Relaxed surfaces of Ba2ZnMoO6 (Fm-3m)

Miller indices refer to the conventional cell with roughly a = 8.1 Å. A slab's termination, or an adsorbate's site, needn't be the most stable one. Unless it was free, the lattice is the bulk crystal's, which may come from another functional.

A (110) slab (8 Ba, 4 Mo, 24 O and 4 Zn atoms), relaxed in r2SCAN:
40
Lattice="5.7351 0 0 0 8.1106 0 0 0 27.1259" pbc="T T F"
O 1.399 0 8.002
O 4.336 0 8.002
Mo 0 0 9.075
O 0 2.016 9.247
O 0 6.095 9.247
Ba 2.868 1.883 9.317
Ba 2.868 6.227 9.317
Zn 0 4.055 9.561
O 1.372 0 10.671
O 4.363 0 10.671
O 1.566 4.055 10.678
O 4.169 4.055 10.678
Zn 2.868 0 12.084
Ba 0 1.95 12.08
O 2.868 2.138 12.132
O 2.868 5.972 12.132
Ba 0 6.161 12.08
Mo 2.868 4.055 12.152
O 1.486 4.055 13.423
O 4.249 4.055 13.423
O 1.382 0 13.702
O 4.353 0 13.702
Mo 0 0 14.974
O 0 1.917 14.994
Ba 2.868 2.106 15.046
Zn 0 4.055 15.042
Ba 2.868 6.005 15.046
O 0 6.194 14.994
O 1.302 0 16.448
O 4.433 0 16.448
O 1.496 4.055 16.455
O 4.239 4.055 16.455
Zn 2.868 0 17.565
Ba 0 2.172 17.808
Ba 0 5.939 17.808
O 2.868 2.039 17.879
O 2.868 6.071 17.879
Mo 2.868 4.055 18.051
O 1.469 4.055 19.124
O 4.266 4.055 19.124

A (210) slab (12 Ba, 6 Mo, 36 O and 6 Zn atoms), relaxed in r2SCAN:
60
Lattice="8.1106 0 0 -4.0553 9.068 0 0 0 26.6816" pbc="T T F"
O -0.03 6.382 6.911
Ba 1.772 8.214 8.038
Mo -0.4 5.57 8.395
O 0.029 3.854 8.537
O -2.213 5.357 8.55
O 2.153 5.651 8.723
O -0.127 0.85 8.866
O 4.247 0.981 8.919
Zn 3.989 5.623 8.978
Ba 2.155 2.62 9.473
Ba 6.027 2.648 9.729
O -0.089 6.691 9.774
O 4.156 7.406 9.828
Mo 0.048 0.077 10.487
Zn 4.01 0.141 10.645
O 1.919 0.145 10.707
O 4.093 4.475 10.71
O 2.164 9.018 10.688
O -0.027 1.896 11.354
Ba 2.056 6.384 11.48
Ba -2.103 6.449 11.584
O 4.077 1.928 11.719
O 2.13 3.681 12.362
O 5.989 3.721 12.402
O 4.084 8.295 12.379
Mo 4.04 3.649 12.471
O -0.013 8.048 12.462
Zn 0.011 3.504 12.589
Ba 6.14 0.883 13.317
O 0.028 5.49 13.3
Ba 1.971 0.931 13.365
O 4.028 5.392 13.381
Zn 4.044 7.377 14.092
O 4.068 2.833 14.22
Mo 0.016 7.233 14.211
O -0.029 2.586 14.303
O -1.933 7.161 14.279
O 1.925 7.201 14.32
O -0.022 8.954 14.962
Ba -1.952 4.432 15.098
Ba 1.999 4.498 15.201
O 4.082 8.985 15.327
Zn 4.101 1.673 16.037
O 6.192 1.669 15.975
O 1.891 1.864 15.993
O -0.038 6.406 15.972
Mo -0.048 1.737 16.194
O -0.101 3.475 16.854
O 4.145 4.19 16.907
Ba -1.972 8.234 16.953
Ba 1.9 8.262 17.209
Zn 0.066 5.258 17.704
O 3.864 0.832 17.763
O 0.127 0.964 17.815
O 1.903 5.23 17.959
O -1.843 5.525 18.131
O 4.027 7.027 18.145
Mo 4.455 5.312 18.286
Ba 2.283 2.668 18.643
O 4.086 4.5 19.77

A (111) slab (12 Ba, 6 Mo, 36 O and 6 Zn atoms), relaxed in r2SCAN:
60
Lattice="5.7351 0 0 0 9.9335 0 0 0 29.848" pbc="T T F"
Zn 0 3.306 8.502
O 0 1.542 9.01
O 1.522 4.224 8.971
O 4.213 4.224 8.971
Ba 0 6.698 9.087
Ba 2.868 1.545 9.185
O 2.868 6.536 9.182
O 1.355 9.15 9.204
O 4.381 9.15 9.204
Mo 2.868 5.028 10.166
Mo 0 9.859 10.17
O 1.359 0.829 11.349
O 4.376 0.829 11.349
O 2.868 3.366 11.252
O 1.481 5.71 11.296
O 4.254 5.71 11.296
O 0 8.329 11.362
Ba 2.868 8.302 11.387
Ba 0 3.268 11.546
Zn 2.868 1.647 12.526
Zn 0 6.63 12.605
Ba 2.868 4.97 13.74
Ba 0 9.929 13.708
O 1.364 2.532 13.819
O 4.371 2.532 13.819
O 0 4.886 13.805
O 1.508 7.485 13.806
O 4.227 7.485 13.806
O 2.868 9.847 13.82
Mo 0 3.311 14.924
Mo 2.868 8.278 14.924
O 0 1.736 16.043
O 1.364 4.09 16.03
O 4.371 4.09 16.03
O 2.868 6.709 16.028
O 1.508 9.071 16.042
O 4.227 9.071 16.042
Ba 2.868 1.653 16.108
Ba 0 6.627 16.14
Zn 0 9.926 17.243
Zn 2.868 4.976 17.322
Ba 0 3.355 18.302
O 1.359 5.793 18.499
O 4.376 5.793 18.499
O 0 8.226 18.486
Ba 2.868 8.253 18.461
O 1.481 0.913 18.552
O 4.254 0.913 18.552
O 2.868 3.256 18.596
Mo 2.868 1.594 19.682
Mo 0 6.697 19.678
O 1.355 7.406 20.644
O 4.381 7.406 20.644
O 2.868 0.086 20.666
Ba 2.868 5.077 20.663
O 0 5.08 20.838
Ba 0 9.857 20.761
O 1.522 2.398 20.877
O 4.213 2.398 20.877
Zn 0 3.316 21.346
